Relaxed surfaces of Ho3P2Se (P-3m1)

Miller indices refer to the conventional cell with roughly a = 4.0 Å, c = 9.9 Å. A slab's termination, or an adsorbate's site, needn't be the most stable one. Unless it was free, the lattice is the bulk crystal's, which may come from another functional.

A (10-12) slab with H added as an adsorbate (1 H, 18 Ho, 12 P and 6 Se atoms), relaxed in r2SCAN with the first 22 atoms held:
37
Lattice="7.9844 0 0 0 12.0392 0 0 0 21.2125" pbc="T T F"
Se 0 4.026 6.39
Se 3.992 4.026 6.39
P 0 0.022 6.487
P 3.992 0.022 6.487
P 0 8.078 6.46
P 3.992 8.078 6.46
Ho 1.996 1.876 6.618
Ho 5.988 1.876 6.618
Ho 1.996 6.215 6.67
Ho 5.988 6.215 6.67
Ho 1.996 10.042 6.677
Ho 5.988 10.042 6.677
P 1.996 6.08 9.334
P 5.988 6.08 9.334
Ho 0 11.925 9.327
Ho 3.992 11.925 9.327
Se 1.996 2.048 9.356
Se 5.988 2.048 9.356
Ho 0 8.068 9.356
Ho 3.992 8.068 9.356
P 1.996 10.055 9.378
P 5.988 10.055 9.378
Ho 4.002 4.203 9.398
Ho 7.975 4.203 9.398
Ho 1.996 6.109 12.047
Ho 5.988 6.104 12.047
Ho 1.996 9.931 12.047
Ho 1.996 2.233 12.12
Ho 5.988 9.937 12.05
P 0.02 4.099 12.195
P 3.972 4.099 12.195
P 3.995 8.063 12.245
P 7.981 8.063 12.245
Se 0.024 0.053 12.265
Se 3.968 0.053 12.265
Ho 5.988 2.204 12.473
H 5.988 1.974 14.432

A (10-12) slab with H added as an adsorbate (1 H, 18 Ho, 12 P and 6 Se atoms), relaxed in r2SCAN with the first 22 atoms held:
37
Lattice="7.9844 0 0 0 12.0392 0 0 0 21.2125" pbc="T T F"
Se 0 4.026 6.39
Se 3.992 4.026 6.39
P 0 0.022 6.487
P 3.992 0.022 6.487
P 0 8.078 6.46
P 3.992 8.078 6.46
Ho 1.996 1.876 6.618
Ho 5.988 1.876 6.618
Ho 1.996 6.215 6.67
Ho 5.988 6.215 6.67
Ho 1.996 10.042 6.677
Ho 5.988 10.042 6.677
P 1.996 6.08 9.334
P 5.988 6.08 9.334
Ho 0 11.925 9.327
Ho 3.992 11.925 9.327
Se 1.996 2.048 9.356
Se 5.988 2.048 9.356
Ho 0 8.068 9.356
Ho 3.992 8.068 9.356
P 1.996 10.055 9.378
P 5.988 10.055 9.378
Ho 0 4.218 9.347
Ho 3.992 4.199 9.429
Ho 2.019 6.112 12.031
Ho 5.966 6.112 12.031
Ho 2.009 9.918 12.035
Ho 5.975 9.918 12.035
P 0 4.246 12.056
P 0 8.057 12.241
Se 0 11.959 12.165
Se 3.992 0.1 12.307
Ho 1.801 2.239 12.315
Ho 6.183 2.239 12.315
P 3.992 4.031 12.258
P 3.992 8.062 12.262
H 0 2.159 13.649

A (10-12) slab with NH2 added as an adsorbate (2 H, 18 Ho, 1 N, 12 P and 6 Se atoms), relaxed in r2SCAN with the first 22 atoms held:
39
Lattice="7.9844 0 0 0 12.0392 0 0 0 21.2125" pbc="T T F"
Se 0 4.026 6.39
Se 3.992 4.026 6.39
P 0 0.022 6.487
P 3.992 0.022 6.487
P 0 8.078 6.46
P 3.992 8.078 6.46
Ho 1.996 1.876 6.618
Ho 5.988 1.876 6.618
Ho 1.996 6.215 6.67
Ho 5.988 6.215 6.67
Ho 1.996 10.042 6.677
Ho 5.988 10.042 6.677
P 1.996 6.08 9.334
P 5.988 6.08 9.334
Ho 0 11.925 9.327
Ho 3.992 11.925 9.327
Se 1.996 2.048 9.356
Se 5.988 2.048 9.356
Ho 0 8.068 9.356
Ho 3.992 8.068 9.356
P 1.996 10.055 9.378
P 5.988 10.055 9.378
Ho 0.012 4.202 9.403
Ho 3.982 4.202 9.399
Ho 2 6.106 12.04
Ho 5.986 6.11 12.045
Ho 1.993 9.935 12.042
Ho 5.989 9.931 12.045
Ho 5.986 2.24 12.112
P 4.02 4.108 12.184
P 7.965 4.102 12.211
P 0.002 8.063 12.25
Se 7.955 0.047 12.255
Se 4.011 0.054 12.287
P 3.989 8.065 12.251
Ho 1.994 2.203 12.606
N 2.001 2.067 14.72
H 2.477 1.392 15.305
H 1.543 2.721 15.344

A (10-12) slab with NH2 added as an adsorbate (2 H, 18 Ho, 1 N, 12 P and 6 Se atoms), relaxed in r2SCAN with the first 22 atoms held:
39
Lattice="7.9844 0 0 0 12.0392 0 0 0 21.2125" pbc="T T F"
Se 0 4.026 6.39
Se 3.992 4.026 6.39
P 0 0.022 6.487
P 3.992 0.022 6.487
P 0 8.078 6.46
P 3.992 8.078 6.46
Ho 1.996 1.876 6.618
Ho 5.988 1.876 6.618
Ho 1.996 6.215 6.67
Ho 5.988 6.215 6.67
Ho 1.996 10.042 6.677
Ho 5.988 10.042 6.677
P 1.996 6.08 9.334
P 5.988 6.08 9.334
Ho 0 11.925 9.327
Ho 3.992 11.925 9.327
Se 1.996 2.048 9.356
Se 5.988 2.048 9.356
Ho 0 8.068 9.356
Ho 3.992 8.068 9.356
P 1.996 10.055 9.378
P 5.988 10.055 9.378
Ho 0 4.215 9.34
Ho 3.992 4.195 9.441
P 0 4.259 12.036
Ho 2.022 6.121 12.029
Ho 5.963 6.121 12.029
Ho 2.013 9.917 12.032
Ho 5.971 9.917 12.032
P 0 8.061 12.246
Se 0 11.955 12.158
Se 3.993 0.1 12.323
P 3.993 4.037 12.285
P 3.992 8.064 12.268
Ho 1.796 2.242 12.398
Ho 6.19 2.242 12.398
N 0.002 2.162 14.041
H 0.003 2.986 14.639
H 0.003 1.353 14.661

A (10-12) slab (18 Ho, 12 P and 6 Se atoms), relaxed in r2SCAN with the first 22 atoms held:
36
Lattice="7.9844 0 0 0 12.0392 0 0 0 21.2125" pbc="T T F"
Se 0 4.026 6.39
Se 3.992 4.026 6.39
P 0 0.022 6.487
P 3.992 0.022 6.487
P 0 8.078 6.46
P 3.992 8.078 6.46
Ho 1.996 1.876 6.618
Ho 5.988 1.876 6.618
Ho 1.996 6.215 6.67
Ho 5.988 6.215 6.67
Ho 1.996 10.042 6.677
Ho 5.988 10.042 6.677
P 1.996 6.08 9.334
P 5.988 6.08 9.334
Ho 0 11.925 9.327
Ho 3.992 11.925 9.327
Se 1.996 2.048 9.356
Se 5.988 2.048 9.356
Ho 0 8.068 9.356
Ho 3.992 8.068 9.356
P 1.996 10.055 9.378
P 5.988 10.055 9.378
Ho 0 4.211 9.386
Ho 3.992 4.211 9.386
Ho 1.995 6.094 12.033
Ho 5.988 6.094 12.034
Ho 1.996 9.919 12.041
Ho 5.988 9.919 12.041
Ho 1.996 2.221 12.091
Ho 5.988 2.222 12.091
P 0 4.075 12.226
P 3.991 4.075 12.226
Se 0 0.071 12.324
Se 3.992 0.071 12.324
P -0.001 8.058 12.253
P 3.992 8.057 12.253
